Relaxed point defects in Sr6Nb2O11 (P1)

Each is one defect in a periodic cell, named by the atoms that it adds and removes. Nearby atoms may have rearranged, and its site needn't be the most stable one. Unless it was free, the lattice is the bulk crystal's, which may come from another functional.

Rh in place of one Sr atom (Nb12O66RhSr35, charge +1), relaxed in HSE06:
114
Lattice="-0.0371 -10.2997 0.1003 -8.9412 5.1522 0.0105 3.2375 -2.0101 -19.0383" pbc="T T T"
O 2.239 -8.092 -17.776
O 1.959 -3.773 -17.798
O -3.99 -3.73 -17.766
O -1.025 -8.878 -17.698
O -3.743 -8.083 -17.699
O -0.752 -2.951 -17.709
O -2.979 -0.546 -17.558
O -5.928 -5.72 -17.503
O -0.021 -5.728 -17.443
Sr -5.541 -0.634 -17.303
Sr 0.468 -0.616 -17.343
Sr -2.576 -5.77 -17.227
Nb -2.533 1.121 -16.558
Nb -5.54 -4.031 -16.521
Nb 0.456 -4.043 -16.499
Sr -2.557 -2.295 -15.733
Sr -5.446 2.909 -15.723
Sr 0.402 -7.441 -15.623
O 0.982 -2.423 -15.465
O 1.827 -9.566 -15.357
O -5.124 -2.398 -15.43
O -2.179 -7.53 -15.345
O -4.28 -5.073 -15.274
O 1.666 -5.138 -15.264
O -1.315 0.045 -15.334
O -4.089 0.793 -15.33
O -1.094 -4.301 -15.185
Sr 0.547 -0.673 -13.885
Sr -5.303 -0.598 -13.808
Sr -2.409 -5.644 -13.608
Sr -5.524 -4.074 -13.314
Sr 0.515 -4.116 -13.277
O -3.029 -1.749 -13.311
Sr -2.399 1.218 -13.328
O -0.168 -6.809 -13.222
O -5.956 -6.704 -13.186
O 1.194 -9.193 -12.318
O -4.628 1.262 -12.132
O -0.192 -2.184 -11.862
O -6.023 -2.107 -11.852
Nb 0.948 -7.296 -11.765
Nb -2.191 -1.977 -11.67
Nb -5.055 -7.168 -11.625
O -2.967 -7.04 -11.546
O -2.051 -4.011 -11.459
O -1.663 -0.077 -11.392
O 1.228 -5.363 -11.319
O -4.615 -5.222 -11.25
O -6.247 2.852 -10.363
Sr 0.562 -10.54 -10.291
O -3.447 -1.798 -10.279
O 0.209 -7.904 -10.165
Sr -5.475 -0.111 -10.245
Rh -2.9 -5.401 -10.097
Sr 0.128 -3.832 -9.818
Sr -5.32 -3.485 -9.759
Sr -2.325 -8.533 -9.682
O -1.265 -5.594 -8.768
O -3.582 -6.646 -8.638
O -3.291 -4.054 -8.604
O -0.055 -1.777 -8.287
O -4.051 0.463 -8.166
O -6.994 -4.846 -8.129
O -5.915 -1.79 -8.148
O -6.942 0.81 -8.112
O -0.919 -9.368 -7.945
Sr -2.619 -1.767 -7.894
Sr -5.755 3.139 -7.928
Sr 0.479 -7.172 -7.841
Nb -2.627 -5.392 -7.202
Nb 0.359 -10.511 -6.996
Nb -5.582 -0.169 -7.017
O -2.144 -3.807 -6.155
Sr -5.676 -3.605 -6.185
Sr 0.484 -3.61 -6.161
Sr -2.601 1.357 -6.195
O -1.47 -6.573 -6.145
O -4.197 -5.754 -6.113
O -4.338 -1.334 -5.916
O -7.372 3.762 -5.938
O 0.808 -8.915 -5.782
O -7.064 -0.658 -5.764
O -1.098 -0.694 -5.834
O -5.206 1.424 -5.824
Sr 0.37 -6.943 -4.362
Sr -2.56 -1.851 -4.367
Sr -5.549 -6.899 -4.335
O -0.114 -4.421 -3.868
Sr -2.494 -5.325 -3.767
O -5.834 -4.438 -3.779
Sr -5.427 -0.168 -3.761
O -2.926 0.669 -3.805
Sr 0.51 -10.5 -3.736
O -7.36 2.855 -2.898
O -1.454 -7.342 -2.822
O -4.38 -2.187 -2.771
O -3.97 -6.764 -2.262
Nb -0.003 -3.351 -2.294
O -6.94 -1.632 -2.298
O -0.936 -1.625 -2.283
Nb -2.983 -8.491 -2.202
Nb -5.928 -3.338 -2.239
O -1.79 -4.092 -1.767
O -7.688 -4.12 -1.72
O -4.69 1.069 -1.721
Sr 0.021 -7.314 -0.751
O -8.022 1.228 -0.753
Sr -5.937 2.996 -0.8
O -2.027 -9.013 -0.673
O -5.022 -3.862 -0.68
Sr -2.963 -2.149 -0.732
Sr -5.96 -0.302 -0.154
Sr 0.024 -0.311 -0.192
Sr -3 -5.435 -0.104

Rh in place of one Sr atom (Nb12O66RhSr35, atomic moments summing to 0.9 μB), relaxed in HSE06:
114
Lattice="-0.0371 -10.2997 0.1003 -8.9412 5.1522 0.0105 3.2375 -2.0101 -19.0383" pbc="T T T"
O -3.77 -8.107 -17.766
O 2.213 -8.089 -17.782
O -4.055 -3.79 -17.796
O -0.759 -2.955 -17.781
O -1.082 -8.897 -17.734
O 1.963 -3.714 -17.728
O 0.036 -5.728 -17.575
O 2.899 -10.881 -17.498
O -3.02 -0.61 -17.483
Sr -2.597 -5.789 -17.266
Sr -5.588 -0.639 -17.305
Sr 0.366 -0.642 -17.333
Nb -2.608 1.102 -16.581
Nb 0.372 -4.069 -16.526
Nb -5.588 -4.047 -16.528
Sr -5.612 2.893 -15.754
Sr 0.312 -7.437 -15.663
Sr -2.59 -2.309 -15.503
O -2.23 -7.552 -15.395
O -1.219 -4.516 -15.42
O -5.136 -2.42 -15.413
O 0.741 -2.448 -15.381
O -4.214 0.847 -15.399
O 1.762 -9.524 -15.336
O -4.375 -5.128 -15.312
O 1.547 -5.148 -15.27
O -1.358 0.086 -15.332
Sr 0.514 -0.562 -13.835
Sr -5.484 -0.527 -13.832
Sr -2.567 -5.758 -13.707
Sr -2.571 1.197 -13.37
Sr 0.232 -4.104 -13.295
Sr -5.512 -4.005 -13.325
O -3.193 -1.169 -13.298
O -0.247 -6.878 -13.199
O -6.063 -6.643 -13.226
O -2.193 -3.574 -12.835
O 1.261 -9.18 -12.163
O -4.909 1.27 -12.15
O -6.055 -2.046 -11.831
Nb -2.206 -1.898 -11.849
Nb 0.889 -7.269 -11.733
Nb -5.22 -7.174 -11.653
O -0.236 -2.232 -11.692
O -3.177 -7.189 -11.472
O -1.576 -0.012 -11.534
O -4.599 -5.181 -11.38
O 1.154 -5.33 -11.338
O -3.273 -2.063 -10.314
Sr -5.459 -0.209 -10.254
O -6.373 3.045 -10.326
Sr 0.555 -10.547 -10.219
O 0.099 -7.766 -10.12
Rh -3.391 -5.812 -9.937
Sr -5.388 -3.534 -9.775
Sr -2.298 -8.741 -9.706
Sr 0.412 -3.696 -9.703
O -3.614 -4.388 -8.395
O -2.978 -6.896 -8.319
O -5.924 -1.766 -8.21
O -0.043 -1.759 -8.234
O -3.892 0.288 -8.217
O -6.654 0.952 -8.187
O -6.924 -4.862 -8.124
O -0.805 -9.373 -7.968
O -0.754 -4.964 -7.952
Sr -2.572 -1.896 -7.877
Sr 0.5 -7.157 -7.753
Sr -5.576 -7.066 -7.768
Nb 0.433 -10.508 -6.958
Nb -2.428 -5.334 -7.02
Nb -5.493 -0.174 -7.035
Sr -5.531 -3.678 -6.194
Sr 0.5 -3.635 -6.209
Sr -2.53 1.404 -6.246
O -7.263 3.749 -5.964
O -1.463 -6.637 -5.889
O -4.082 -5.771 -5.91
O -2.211 -3.725 -5.93
O -4.304 -1.376 -5.933
O -5.084 1.405 -5.868
O 0.892 -8.908 -5.775
O -1.016 -0.665 -5.792
O -7.03 -0.629 -5.837
Sr -5.491 -6.936 -4.317
Sr 0.419 -6.942 -4.324
Sr -2.527 -1.8 -4.334
O -5.857 -4.456 -3.756
O -0.036 -4.451 -3.842
Sr -5.408 -0.179 -3.762
O -2.934 0.683 -3.815
Sr 0.574 -10.508 -3.724
Sr -2.48 -5.346 -3.747
O -7.337 2.856 -2.895
O -1.432 -7.363 -2.762
O -4.374 -2.199 -2.774
Nb 0.025 -3.361 -2.29
O -6.924 -1.626 -2.279
O -0.912 -1.629 -2.279
Nb -2.979 -8.505 -2.195
O -3.961 -6.779 -2.239
Nb -5.925 -3.343 -2.235
O -7.691 -4.113 -1.702
O -1.75 -4.101 -1.749
O -4.702 1.052 -1.727
Sr -5.938 2.997 -0.819
O -2.056 -9.055 -0.661
Sr 0.015 -7.327 -0.742
O -5.016 -3.899 -0.696
Sr -2.954 -2.177 -0.732
O -7.998 1.246 -0.736
Sr -0.009 -0.311 -0.197
Sr -3 -5.481 -0.139
Sr -5.974 -0.309 -0.108

Rh in place of one Sr atom (Nb12O66RhSr35, charge -1), relaxed in HSE06:
114
Lattice="-0.0371 -10.2997 0.1003 -8.9412 5.1522 0.0105 3.2375 -2.0101 -19.0383" pbc="T T T"
O -3.764 -8.103 -17.764
O 2.221 -8.083 -17.802
O -4.06 -3.798 -17.807
O -0.757 -2.951 -17.793
O -1.077 -8.879 -17.708
O 1.959 -3.72 -17.743
O 0.036 -5.729 -17.584
O 2.893 -10.883 -17.489
O -3.011 -0.604 -17.475
Sr -5.585 -0.627 -17.297
Sr 0.362 -0.636 -17.325
Sr -2.603 -5.788 -17.245
Nb -2.614 1.107 -16.56
Nb 0.364 -4.067 -16.535
Nb -5.593 -4.038 -16.534
Sr 0.285 -7.421 -15.653
Sr -5.617 2.916 -15.714
Sr -2.596 -2.315 -15.457
O 1.74 -9.514 -15.359
O -2.26 -7.546 -15.369
O -1.214 -4.529 -15.437
O -5.146 -2.41 -15.427
O 0.733 -2.439 -15.392
O -4.235 0.846 -15.409
O -4.378 -5.109 -15.317
O 1.547 -5.14 -15.282
O -1.374 0.09 -15.313
Sr 0.51 -0.562 -13.821
Sr -5.506 -0.517 -13.822
Sr -2.597 -5.727 -13.616
Sr 0.256 -4.086 -13.3
Sr -5.55 -4.01 -13.342
O -3.238 -1.147 -13.274
Sr -2.622 1.215 -13.339
O -0.245 -6.847 -13.2
O -6.086 -6.608 -13.217
O -2.14 -3.499 -12.949
O 1.233 -9.169 -12.166
O -4.972 1.297 -12.169
Nb -2.202 -1.886 -11.857
O -6.064 -2.046 -11.837
Nb 0.883 -7.256 -11.731
O -0.241 -2.224 -11.684
Nb -5.213 -7.121 -11.614
O -3.169 -7.248 -11.493
O -4.52 -5.159 -11.526
O -1.588 -0.012 -11.534
O 1.154 -5.323 -11.336
O -3.246 -2.114 -10.316
Sr -5.449 -0.207 -10.271
O -6.438 3.08 -10.334
Sr 0.546 -10.54 -10.204
O 0.1 -7.755 -10.117
Rh -3.486 -5.933 -9.912
Sr -5.338 -3.587 -9.828
Sr -2.295 -8.707 -9.702
Sr 0.428 -3.681 -9.707
O -3.715 -4.474 -8.341
O -2.898 -6.99 -8.18
O -5.908 -1.784 -8.231
O -0.052 -1.771 -8.218
O -3.88 0.256 -8.223
O -6.636 0.941 -8.205
O -6.932 -4.87 -8.123
O -0.786 -9.387 -7.979
O -0.757 -4.955 -7.968
Sr -2.567 -1.92 -7.864
Sr 0.509 -7.163 -7.753
Sr -5.53 -7.056 -7.816
Nb -2.426 -5.383 -7.063
Nb -5.483 -0.189 -7.052
Nb 0.442 -10.514 -6.955
Sr -2.557 -8.852 -6.176
Sr -5.492 -3.711 -6.23
Sr 0.487 -3.648 -6.222
O -7.267 3.736 -5.955
O -4.053 -5.788 -5.852
O -2.207 -3.727 -5.943
O -4.314 -1.396 -5.928
O -7.029 -0.632 -5.853
O -5.073 1.386 -5.876
O 0.904 -8.914 -5.772
O -1.42 -6.605 -5.841
O -1.02 -0.651 -5.786
Sr -2.523 -1.812 -4.353
Sr -5.491 -6.949 -4.325
Sr 0.441 -6.948 -4.326
Sr -2.462 -5.349 -3.793
O -5.865 -4.452 -3.752
O 0.004 -4.441 -3.831
Sr -5.396 -0.185 -3.779
O -2.935 0.691 -3.817
Sr 0.574 -10.505 -3.726
O -7.333 2.882 -2.862
O -1.423 -7.368 -2.754
O -4.369 -2.201 -2.769
Nb 0.032 -3.354 -2.282
O -6.915 -1.622 -2.27
O -0.916 -1.624 -2.278
Nb -2.977 -8.502 -2.197
O -3.956 -6.778 -2.236
Nb -5.921 -3.343 -2.232
O -1.743 -4.099 -1.754
O -7.692 -4.108 -1.697
O -4.704 1.052 -1.728
Sr -5.929 3.002 -0.807
O -2.061 -9.056 -0.656
Sr 0.019 -7.326 -0.747
O -5.016 -3.91 -0.693
Sr -2.949 -2.175 -0.739
O -7.995 1.252 -0.723
Sr -0.005 -0.308 -0.186
Sr -2.996 -5.479 -0.147
Sr -5.975 -0.304 -0.104

Rh in place of one Sr atom (Nb12O66RhSr35, charge -2, atomic moments summing to 1 μB), relaxed in HSE06:
114
Lattice="-0.0371 -10.2997 0.1003 -8.9412 5.1522 0.0105 3.2375 -2.0101 -19.0383" pbc="T T T"
O -3.748 -8.123 -17.775
O 2.235 -8.103 -17.812
O -4.041 -3.816 -17.805
O 1.964 -3.759 -17.782
O -0.742 -2.976 -17.826
O -1.063 -8.915 -17.739
O 0.034 -5.763 -17.588
O 2.912 -10.911 -17.504
O -2.998 -0.639 -17.481
Sr -2.591 -5.815 -17.259
Sr 0.376 -0.665 -17.345
Sr -5.57 -0.646 -17.301
Nb 0.375 -4.09 -16.554
Nb -2.595 1.076 -16.58
Nb -5.582 -4.067 -16.536
Sr 0.309 -7.442 -15.658
Sr -5.607 2.889 -15.703
O -1.207 -4.532 -15.466
Sr -2.593 -2.348 -15.478
O 1.741 -9.546 -15.391
O -2.224 -7.581 -15.398
O 0.751 -2.458 -15.437
O -5.145 -2.44 -15.436
O -4.226 0.807 -15.44
O -4.373 -5.136 -15.326
O 1.575 -5.15 -15.318
O -1.359 0.043 -15.35
Sr -5.499 -0.564 -13.828
Sr 0.512 -0.608 -13.839
Sr -2.571 -5.76 -13.627
Sr -2.644 1.145 -13.376
Sr -5.581 -4.055 -13.333
Sr 0.297 -4.101 -13.297
O -3.235 -1.221 -13.292
O -0.17 -6.77 -13.247
O -6.124 -6.64 -13.246
O -2.088 -3.546 -12.918
O 1.16 -9.151 -12.246
O -5.017 1.228 -12.219
Nb -2.181 -1.909 -11.857
O -3.16 -7.327 -11.789
O -6.072 -2.069 -11.804
Nb 0.884 -7.251 -11.74
O -0.212 -2.192 -11.727
Nb -5.197 -7.165 -11.643
O -4.607 -5.194 -11.542
O -1.625 -0.024 -11.515
O 1.129 -5.32 -11.305
O -6.452 2.956 -10.37
O -3.175 -2.169 -10.296
Sr -5.525 -0.151 -10.268
Sr 0.553 -10.512 -10.227
O 0.071 -7.758 -10.142
Rh -3.542 -6.014 -9.931
Sr -5.209 -3.587 -9.759
Sr -2.323 -8.625 -9.746
Sr 0.379 -3.651 -9.707
O -5.963 -1.732 -8.242
O -0.037 -1.729 -8.24
O -3.938 0.314 -8.239
O -6.717 0.95 -8.159
O -2.959 -6.912 -8.091
O -6.925 -4.863 -8.128
O -0.813 -9.357 -7.998
O -0.819 -4.906 -7.971
Sr -5.597 -7.092 -7.852
O -3.69 -4.032 -7.936
Sr 0.451 -7.109 -7.755
Sr -2.54 -1.82 -7.824
Nb -5.51 -0.179 -7.055
Nb 0.429 -10.479 -6.967
Nb -2.487 -5.272 -7.029
Sr -2.582 -8.758 -6.19
Sr -5.509 -3.66 -6.207
Sr 0.475 -3.664 -6.188
O -4.32 -1.357 -5.923
O -5.116 1.416 -5.868
O -7.313 3.764 -5.929
O 0.883 -8.888 -5.788
O -1.399 -6.557 -5.799
O -4.047 -5.736 -5.771
O -7.025 -0.653 -5.825
O -1.05 -0.604 -5.808
O -2.036 -3.744 -5.73
Sr 0.438 -6.962 -4.319
Sr -5.506 -6.92 -4.327
Sr -2.526 -1.781 -4.348
Sr -2.413 -5.347 -3.796
O 0.15 -4.487 -3.751
Sr -5.422 -0.17 -3.786
O -2.95 0.721 -3.827
Sr 0.554 -10.491 -3.733
O -5.912 -4.429 -3.749
O -4.379 -2.199 -2.765
O -7.327 2.936 -2.823
O -1.41 -7.384 -2.718
Nb 0.066 -3.352 -2.263
O -0.924 -1.629 -2.3
Nb -2.979 -8.503 -2.193
O -3.951 -6.779 -2.231
Nb -5.926 -3.344 -2.219
O -6.913 -1.628 -2.228
O -7.69 -4.117 -1.673
O -1.701 -4.107 -1.732
O -4.709 1.049 -1.725
Sr -2.936 -2.188 -0.756
Sr -5.909 3.007 -0.813
O -2.064 -9.094 -0.66
Sr 0.024 -7.352 -0.736
O -5 -3.938 -0.699
O -7.96 1.284 -0.697
Sr -2.976 -5.495 -0.157
Sr 0.006 -0.338 -0.198
Sr -5.964 -0.318 -0.114

Rh in place of one Sr atom (Nb12O66RhSr35, charge -3), relaxed in HSE06:
114
Lattice="-0.0371 -10.2997 0.1003 -8.9412 5.1522 0.0105 3.2375 -2.0101 -19.0383" pbc="T T T"
O 2.323 -8.09 -17.866
O -1.027 -8.934 -17.841
O -3.666 -8.024 -17.773
O -3.926 -3.756 -17.797
O 1.991 -3.741 -17.812
O -0.708 -2.928 -17.828
O -5.876 -5.725 -17.572
O -3.001 -0.533 -17.6
O 0.066 -5.737 -17.45
Sr 0.489 -0.616 -17.38
Sr -5.557 -0.614 -17.327
Sr -2.508 -5.75 -17.212
Nb -5.516 -4.049 -16.554
Nb -2.501 1.162 -16.617
Nb 0.45 -4.017 -16.484
Sr -2.541 -2.204 -15.808
Sr -5.504 2.967 -15.64
O 1.827 -9.611 -15.501
O -5.097 -2.394 -15.505
O 0.87 -2.356 -15.528
O -1.285 0.068 -15.491
O -2.062 -7.538 -15.397
O -1.183 -4.257 -15.423
O -4.101 0.859 -15.436
Sr 0.438 -7.411 -15.349
O -4.311 -5.084 -15.304
O 1.708 -5.056 -15.283
Sr -5.262 -0.664 -13.88
Sr 0.355 -0.578 -13.857
Sr -2.304 -5.317 -13.572
O -2.947 -1.209 -13.505
Sr -2.614 1.366 -13.36
O -6.391 3.495 -13.372
Sr -5.614 -4.165 -13.309
O -0.103 -6.237 -13.131
Sr 1.118 -3.933 -13.101
O 0.913 -8.668 -13.035
O -3.623 -6.853 -12.43
O -5.255 1.187 -12.314
O -3.31 -3.529 -12.125
O -0.568 -2.695 -11.905
Nb -2.301 -1.89 -11.859
Nb 0.922 -7.175 -11.772
O -6.07 -2.056 -11.838
O -1.314 -0.085 -11.721
Nb -5.425 -7.145 -11.59
O -5.959 -5.253 -11.191
O 1.14 -5.379 -10.987
Rh -3.318 -6.775 -10.36
O 0.235 -8.056 -10.259
O -6.637 2.6 -10.316
Sr 0.844 -10.572 -10.196
O -3.178 -1.481 -10.207
Sr -5.54 -0.039 -10.195
Sr -4.792 -3.552 -9.992
Sr -2.19 1.06 -9.729
Sr 0.241 -3.695 -9.623
O -3.02 -6.834 -8.314
O -0.135 -1.647 -8.298
O -5.853 -1.777 -8.211
O -6.899 -4.984 -8.036
O -3.587 -4.022 -7.998
O -3.914 0.353 -8.041
O -6.747 0.897 -8.038
Sr -5.526 -7.183 -7.869
Sr 0.524 -7.159 -7.868
O -0.769 -5.015 -7.917
O -0.77 -9.254 -7.809
Sr -2.564 -1.851 -7.642
Nb -2.503 -5.372 -7.09
Nb -5.522 -0.23 -6.99
Nb 0.45 -10.525 -6.918
Sr -5.471 -3.705 -6.269
Sr -2.584 -8.815 -6.093
Sr 0.466 -3.759 -6.126
O -4.086 -5.849 -5.895
O -7.361 3.663 -5.896
O -1.454 -6.617 -5.811
O -4.339 -1.408 -5.816
O -7.039 -0.726 -5.787
O -1.059 -0.669 -5.765
O -5.138 1.36 -5.756
O -7.981 -3.822 -5.697
O -2.091 -3.784 -5.741
Sr -5.505 -6.951 -4.32
Sr 0.431 -7.025 -4.331
Sr -2.52 -1.842 -4.274
Sr -2.428 -5.37 -3.808
Sr -5.414 -0.191 -3.765
O -2.886 0.69 -3.796
Sr 0.57 -10.536 -3.715
O -5.747 -4.451 -3.733
O 0.13 -4.533 -3.748
O -7.315 2.889 -2.827
O -1.381 -7.382 -2.714
O -4.348 -2.148 -2.675
Nb 0.064 -3.379 -2.265
O -6.895 -1.654 -2.255
O -0.886 -1.632 -2.278
Nb -2.94 -8.505 -2.184
O -3.913 -6.775 -2.235
Nb -5.863 -3.357 -2.212
O -1.73 -4.083 -1.77
O -4.686 1.073 -1.752
O -7.634 -4.141 -1.715
Sr -5.87 3.02 -0.809
O -2.017 -9.119 -0.669
Sr 0.087 -7.355 -0.741
O -4.965 -3.916 -0.663
Sr -2.894 -2.143 -0.696
O -7.982 1.228 -0.711
Sr -5.92 -0.301 -0.181
Sr -8.862 4.815 -0.184
Sr -2.933 -5.438 -0.086

Mo in place of one Nb atom (MoNb11O66Sr36, charge -1, atomic moments summing to 1.8 μB), loosely relaxed in r2SCAN:
114
Lattice="-0.0371 -10.2997 0.1003 -8.9412 5.1522 0.0105 3.2375 -2.0101 -19.0383" pbc="T T T"
O -1.043 -8.936 -17.761
O 2.111 -8.114 -17.761
O 1.991 -3.788 -17.825
O -0.734 -2.938 -17.795
O -3.752 -8.095 -17.73
O -3.953 -3.693 -17.742
O -5.905 -5.738 -17.563
O -0.024 -5.74 -17.55
O -2.998 -0.602 -17.588
Sr 0.483 -0.618 -17.351
Sr -2.62 -5.782 -17.277
Sr -5.567 -0.74 -17.326
Nb 0.435 -4.07 -16.559
Nb -2.55 1.065 -16.587
Mo -5.555 -4.078 -16.505
Sr -2.629 -2.374 -15.768
Sr -5.511 2.895 -15.787
Sr 0.448 -7.496 -15.735
O 0.899 -2.443 -15.477
O -2.116 -7.608 -15.398
O -5.167 -2.444 -15.399
O -1.349 -0.031 -15.366
O -4.143 0.763 -15.381
O 1.757 -9.615 -15.331
O -4.26 -5.171 -15.273
O 1.64 -5.167 -15.328
O -1.147 -4.382 -15.342
Sr -5.415 -0.64 -13.858
Sr 0.541 -0.65 -13.903
Sr -2.43 -5.79 -13.83
Sr -5.581 -4.115 -13.382
Sr -2.555 1.048 -13.355
O -6.096 -6.776 -13.262
O -0.082 -6.735 -13.318
Sr 0.426 -4.099 -13.325
O -3.062 -1.59 -13.345
O -4.805 1.143 -12.259
O 1.102 -9.156 -12.216
O -1.836 -4.004 -12.236
O -3.099 -7.215 -11.755
Nb 0.867 -7.225 -11.766
O -6.072 -2.067 -11.783
Nb -2.105 -2.073 -11.794
O -0.097 -2.066 -11.815
Nb -5.113 -7.217 -11.719
O -4.853 -5.295 -11.251
O 1.12 -5.296 -11.264
O -1.85 -0.149 -11.296
Sr -5.562 -0.057 -10.271
O -6.065 2.626 -10.263
Sr 0.376 -10.356 -10.214
O -0.124 -7.68 -10.207
Sr -2.593 -5.209 -10.244
O -3.095 -2.532 -10.239
Sr -2.496 -8.666 -9.678
Sr -5.461 -3.521 -9.725
Sr 0.509 -3.52 -9.743
O -6.058 -1.693 -8.255
O -0.092 -1.689 -8.296
O -3.968 0.292 -8.253
O -3.093 -6.842 -8.223
O -6.971 -4.857 -8.184
O -0.996 -4.863 -8.218
O -3.823 -4.152 -8.056
O -6.793 1.002 -8.079
O -0.855 -9.298 -8.023
Sr 0.379 -7.055 -7.785
Sr -2.592 -1.904 -7.824
Sr -5.594 -7.052 -7.748
Nb 0.384 -10.461 -6.973
Nb -2.586 -5.312 -6.999
Nb -5.555 -0.165 -7.031
Sr -2.596 -8.798 -6.169
Sr 0.408 -3.651 -6.233
Sr -5.565 -3.644 -6.197
O -7.335 3.775 -5.956
O -1.406 -6.527 -5.882
O -4.363 -1.373 -5.927
O -1.098 -0.623 -5.852
O -5.101 1.438 -5.865
O 0.832 -8.86 -5.805
O -4.107 -5.77 -5.779
O -2.134 -3.709 -5.838
O -7.071 -0.629 -5.802
Sr -5.548 -6.933 -4.256
Sr 0.412 -6.935 -4.273
Sr -2.544 -1.782 -4.334
O -2.903 0.723 -3.854
O -5.922 -4.435 -3.783
O 0.037 -4.44 -3.824
Sr -5.421 -0.166 -3.787
Sr 0.512 -10.467 -3.731
Sr -2.467 -5.318 -3.749
O -4.381 -2.185 -2.788
O -7.357 2.961 -2.813
O -1.416 -7.319 -2.696
Nb 0.029 -3.343 -2.277
O -6.923 -1.595 -2.264
O -0.955 -1.601 -2.315
Nb -2.963 -8.492 -2.2
O -3.968 -6.753 -2.232
Nb -5.945 -3.333 -2.235
O -4.718 1.07 -1.784
O -7.72 -4.084 -1.714
O -1.756 -4.071 -1.744
Sr -5.926 2.979 -0.773
O -2.064 -9.124 -0.667
O -5.022 -3.892 -0.688
Sr -2.953 -2.142 -0.749
O -7.984 1.227 -0.733
Sr 0.03 -7.313 -0.604
Sr -2.997 -5.472 -0.153
Sr -5.939 -0.335 -0.185
Sr 0.031 -0.339 -0.23

Mo in place of one Nb atom (MoNb11O66Sr36, charge -2, atomic moments summing to 2.7 μB), loosely relaxed in r2SCAN:
114
Lattice="-0.0371 -10.2997 0.1003 -8.9412 5.1522 0.0105 3.2375 -2.0101 -19.0383" pbc="T T T"
O 2.21 -8.108 -17.768
O -3.986 -3.757 -17.757
O 1.985 -3.761 -17.802
O -0.758 -2.961 -17.793
O -1.007 -8.886 -17.721
O -3.766 -8.097 -17.723
O -2.954 -0.605 -17.588
O -5.969 -5.757 -17.507
O 0.005 -5.756 -17.549
Sr 0.425 -0.661 -17.379
Sr -2.576 -5.814 -17.297
Sr -5.541 -0.661 -17.336
Nb 0.424 -4.08 -16.553
Nb -2.543 1.077 -16.586
Nb -5.552 -4.077 -16.515
Sr -5.529 2.827 -15.764
Sr 0.393 -7.476 -15.714
Sr -2.566 -2.32 -15.745
O 0.866 -2.437 -15.484
O -2.156 -7.58 -15.395
O -1.17 -4.405 -15.356
O -5.112 -2.434 -15.447
O -1.321 -0.011 -15.362
O -4.148 0.728 -15.406
O 1.795 -9.56 -15.337
O -4.328 -5.151 -15.286
O 1.639 -5.158 -15.328
Sr 0.555 -0.649 -13.863
Sr -2.446 -5.781 -13.764
Sr -5.419 -0.648 -13.831
O -3.079 -1.616 -13.371
O -6.078 -6.748 -13.293
O -0.103 -6.736 -13.336
Sr -5.561 -4.095 -13.26
Sr 0.413 -4.096 -13.288
Sr -2.562 1.054 -13.348
O -4.821 1.142 -12.308
O 1.124 -9.152 -12.245
O -1.844 -4.006 -12.219
O -3.09 -7.232 -11.777
Nb 0.874 -7.213 -11.775
O -6.062 -2.068 -11.816
Nb -2.107 -2.07 -11.799
O -0.083 -2.073 -11.84
Nb -5.087 -7.209 -11.73
O -1.803 -0.138 -11.389
O -4.839 -5.286 -11.287
O 1.152 -5.294 -11.309
O -3.134 -2.441 -10.275
O -6.015 2.63 -10.285
Sr 0.38 -10.349 -10.183
O -0.107 -7.687 -10.245
Sr -5.539 -0.063 -10.248
Sr -2.604 -5.209 -10.081
Sr -2.502 -8.714 -9.662
Sr -5.493 -3.526 -9.676
Sr 0.54 -3.506 -9.721
O -3.051 -6.948 -8.266
O -0.909 -4.77 -8.292
O -6.112 -1.662 -8.292
O -0.118 -1.659 -8.322
O -3.96 0.234 -8.252
O -6.975 -4.899 -8.195
O -3.9 -4.165 -8.125
O -6.743 1.038 -8.096
O -0.823 -9.279 -8.043
Sr 0.297 -6.997 -7.778
Sr -2.594 -2.015 -7.771
Sr -5.511 -7.011 -7.719
Nb 0.378 -10.457 -6.969
Mo -2.572 -5.32 -6.996
Nb -5.563 -0.169 -7.037
Sr 0.323 -3.694 -6.274
Sr -2.615 -8.683 -6.217
Sr -5.479 -3.713 -6.205
O -4.42 -1.391 -5.894
O -7.385 3.749 -5.927
O 0.888 -8.891 -5.794
O -1.308 -6.547 -5.819
O -7.092 -0.601 -5.814
O -1.114 -0.561 -5.841
O -5.104 1.408 -5.848
O -4.158 -5.869 -5.738
O -2.173 -3.618 -5.748
Sr -2.568 -1.745 -4.353
Sr -5.578 -6.96 -4.273
Sr 0.436 -6.967 -4.324
Sr -2.456 -5.324 -3.908
Sr 0.503 -10.464 -3.755
O 0.13 -4.436 -3.781
Sr -5.455 -0.153 -3.824
O -2.938 0.762 -3.843
O -5.931 -4.431 -3.74
O -1.417 -7.322 -2.685
O -4.407 -2.15 -2.727
O -7.373 3.017 -2.717
Nb 0.03 -3.34 -2.268
O -0.976 -1.594 -2.29
Nb -2.974 -8.468 -2.201
O -3.978 -6.748 -2.205
Nb -5.942 -3.33 -2.221
O -6.939 -1.594 -2.231
O -4.724 1.066 -1.751
O -7.728 -4.071 -1.674
O -1.752 -4.077 -1.746
Sr -2.946 -2.147 -0.775
Sr -5.911 2.994 -0.782
Sr 0.021 -7.294 -0.738
O -5.016 -3.925 -0.669
O -7.993 1.203 -0.702
O -2.057 -9.093 -0.647
Sr 0.018 -0.333 -0.262
Sr -2.984 -5.474 -0.211
Sr -5.952 -0.335 -0.218
